Relaxed structures: P63/mmc Mo2GaC(0001) on P63/mmc SrAgP(10-10)

9 cells of Mo2GaC(0001) on 2 of SrAgP(10-10), with [2-1-10] along [1-210]; the film is strained by +4.3% and −3.8% in the plane and +0.0% along its normal. The learned potential PET-MAD placed the film on the substrate, for up to three pairs of terminations. DFT then relaxed up to 6 Å on each side of the interface, with the rest of the substrate held and the rest of the film rigid, and the same atoms of each slab alone.

The interface (24 Ag, 18 C, 18 Ga, 36 Mo, 24 P and 24 Sr atoms), relaxed in r2SCAN+rVV10:
144
Lattice="-8.7879 0 0 -4.394 -8.2512 0 0 0 50.4" pbc="T T F"
Ag -6.59 -2.065 7.408
Ag -2.196 -2.065 7.408
P -8.787 -2.067 8.391
P -4.393 -2.067 8.391
Sr -10.981 -8.244 9.721
Sr -6.587 -8.244 9.721
Sr -10.984 -4.131 9.719
Sr -6.59 -4.131 9.719
P -8.789 -6.187 10.82
P -4.394 -6.187 10.82
Ag -8.79 -2.065 10.921
Ag -4.396 -2.065 10.921
Ag -10.983 -6.189 12.183
Ag -6.589 -6.189 12.183
P -6.593 -2.06 12.184
P -2.199 -2.06 12.184
Sr -8.788 -4.126 13.448
Sr -4.394 -4.126 13.448
Sr -4.394 0 13.448
Sr 0 0 13.448
P -10.985 -6.188 14.716
P -6.591 -6.188 14.716
Ag -6.591 -2.063 14.716
Ag -2.197 -2.063 14.716
Ag -8.788 -6.188 15.985
Ag -4.394 -6.188 15.985
P -8.788 -2.063 15.985
P -4.394 -2.063 15.985
Sr -6.591 -4.126 17.253
Sr -2.197 -4.126 17.253
Sr -6.591 0 17.253
Sr -2.197 0 17.253
P -8.788 -6.188 18.522
P -4.394 -6.188 18.522
Ag -8.788 -2.063 18.522
Ag -4.394 -2.063 18.522
Ag -10.985 -6.188 19.79
Ag -6.591 -6.188 19.79
P -6.591 -2.063 19.79
P -2.197 -2.063 19.79
Sr -8.788 -4.126 21.059
Sr -4.394 -4.126 21.059
Sr -4.394 0 21.059
Sr 0 0 21.059
P -10.985 -6.188 22.327
P -6.591 -6.188 22.327
Ag -6.591 -2.063 22.327
Ag -2.197 -2.063 22.327
Ag -8.788 -6.188 23.595
Ag -4.394 -6.188 23.595
P -8.788 -2.063 23.595
P -4.394 -2.063 23.595
Sr -6.591 -4.126 24.864
Sr -2.197 -4.126 24.864
Sr -6.591 0 24.864
Sr -2.197 0 24.864
P -8.805 -6.157 26.137
P -4.364 -6.154 26.137
Ag -8.802 -2.074 26.14
Ag -4.379 -2.078 26.139
Ag -6.584 -6.072 27.295
Ag -10.975 -6.031 27.446
P -2.195 -2.111 27.355
P -6.589 -2.048 27.354
Sr -13.041 -8.165 28.595
Sr -8.898 -8.174 28.597
Sr -8.828 -4.019 28.866
Sr -4.334 -4.02 28.867
Ag -6.577 -6.587 29.911
Ag -6.576 -1.912 29.86
P -10.971 -6.186 30.063
P -2.173 -0.913 30.302
Mo -10.97 -7.909 31.904
Mo -9.579 -5.414 31.972
Mo -3.566 -5.398 31.97
Mo -7.977 -8.143 32.097
Mo -5.168 -8.141 32.094
Mo -6.582 -5.196 32.094
Mo -2.193 -2.506 32.074
Mo -7.955 -2.599 32.18
Mo -5.191 -2.595 32.176
C -12.402 -7.132 33.166
C -9.523 -7.142 33.173
C -6.563 -7.07 33.176
C -10.97 -4.426 33.179
C -8.08 -4.418 33.195
C -5.067 -4.425 33.188
C -9.485 -1.685 33.222
C -3.655 -1.685 33.227
C -6.574 -1.489 33.193
Mo -10.957 -6.211 34.413
Mo -8.048 -6.233 34.351
Mo -5.081 -6.219 34.359
Mo -9.515 -3.505 34.38
Mo -3.633 -3.517 34.386
Mo -6.566 -3.448 34.418
Mo -8.031 -0.684 34.376
Mo -5.105 -0.693 34.367
Mo -2.167 -0.738 34.4
Ga -10.967 -8.004 36.463
Ga -8.038 -8.004 36.463
Ga -5.108 -8.004 36.463
Ga -9.502 -5.254 36.463
Ga -6.573 -5.254 36.463
Ga -3.644 -5.254 36.463
Ga -8.038 -2.503 36.463
Ga -5.108 -2.503 36.463
Ga -2.179 -2.503 36.463
Mo -10.961 -6.196 38.558
Mo -8.032 -6.196 38.558
Mo -5.103 -6.196 38.558
Mo -9.497 -3.445 38.558
Mo -6.567 -3.445 38.558
Mo -3.638 -3.445 38.558
Mo -8.032 -0.695 38.558
Mo -5.103 -0.695 38.558
Mo -2.173 -0.695 38.558
C -12.428 -7.147 39.74
C -9.499 -7.147 39.74
C -6.57 -7.147 39.74
C -10.964 -4.397 39.74
C -8.035 -4.397 39.74
C -5.105 -4.397 39.74
C -9.499 -1.646 39.74
C -6.57 -1.646 39.74
C -3.641 -1.646 39.74
Mo -10.961 -8.099 40.905
Mo -8.031 -8.099 40.905
Mo -5.102 -8.099 40.905
Mo -9.496 -5.349 40.905
Mo -6.567 -5.349 40.905
Mo -3.637 -5.349 40.905
Mo -8.031 -2.598 40.905
Mo -5.102 -2.598 40.905
Mo -2.173 -2.598 40.905
Ga -10.962 -6.259 42.994
Ga -8.033 -6.259 42.994
Ga -5.104 -6.259 42.994
Ga -9.498 -3.508 42.994
Ga -6.568 -3.508 42.994
Ga -3.639 -3.508 42.994
Ga -8.033 -0.758 42.994
Ga -5.104 -0.758 42.994
Ga -2.174 -0.758 42.994

The strained slab of P63/mmc Mo2GaC(0001) alone (18 C, 18 Ga and 36 Mo atoms), relaxed in r2SCAN+rVV10:
72
Lattice="-8.7879 0 0 -4.394 -8.2512 0 0 0 24" pbc="T T F"
Mo -10.96 -7.999 6.594
Mo -8.03 -8 6.594
Mo -5.101 -7.999 6.594
Mo -9.495 -5.251 6.592
Mo -6.566 -5.251 6.592
Mo -3.637 -5.251 6.592
Mo -8.03 -2.5 6.593
Mo -5.101 -2.5 6.593
Mo -2.172 -2.5 6.593
C -12.414 -7.058 7.693
C -9.485 -7.057 7.693
C -6.556 -7.058 7.693
C -10.95 -4.308 7.691
C -8.021 -4.308 7.691
C -5.091 -4.308 7.691
C -9.485 -1.559 7.694
C -6.556 -1.559 7.694
C -3.626 -1.559 7.694
Mo -10.937 -6.139 8.89
Mo -8.008 -6.139 8.89
Mo -5.078 -6.139 8.89
Mo -9.472 -3.39 8.892
Mo -6.542 -3.39 8.892
Mo -3.613 -3.39 8.892
Mo -8.007 -0.641 8.891
Mo -5.078 -0.641 8.891
Mo -2.148 -0.641 8.891
Ga -10.959 -7.925 10.966
Ga -8.029 -7.925 10.966
Ga -5.1 -7.925 10.966
Ga -9.494 -5.175 10.966
Ga -6.564 -5.175 10.966
Ga -3.635 -5.175 10.966
Ga -8.029 -2.424 10.966
Ga -5.1 -2.424 10.966
Ga -2.171 -2.424 10.966
Mo -10.953 -6.117 13.061
Mo -8.024 -6.117 13.061
Mo -5.094 -6.117 13.061
Mo -9.488 -3.366 13.061
Mo -6.559 -3.366 13.061
Mo -3.63 -3.366 13.061
Mo -8.024 -0.616 13.061
Mo -5.094 -0.616 13.061
Mo -2.165 -0.616 13.061
C -12.42 -7.069 14.243
C -9.491 -7.069 14.243
C -6.561 -7.069 14.243
C -10.956 -4.318 14.243
C -8.026 -4.318 14.243
C -5.097 -4.318 14.243
C -9.491 -1.568 14.243
C -6.561 -1.568 14.243
C -3.632 -1.568 14.243
Mo -10.952 -8.02 15.407
Mo -8.023 -8.02 15.407
Mo -5.094 -8.02 15.407
Mo -9.488 -5.27 15.407
Mo -6.558 -5.27 15.407
Mo -3.629 -5.27 15.407
Mo -8.023 -2.519 15.407
Mo -5.094 -2.519 15.407
Mo -2.164 -2.519 15.407
Ga -10.954 -6.18 17.496
Ga -8.025 -6.18 17.496
Ga -5.095 -6.18 17.496
Ga -9.489 -3.429 17.496
Ga -6.56 -3.429 17.496
Ga -3.631 -3.429 17.496
Ga -8.025 -0.679 17.496
Ga -5.095 -0.679 17.496
Ga -2.166 -0.679 17.496
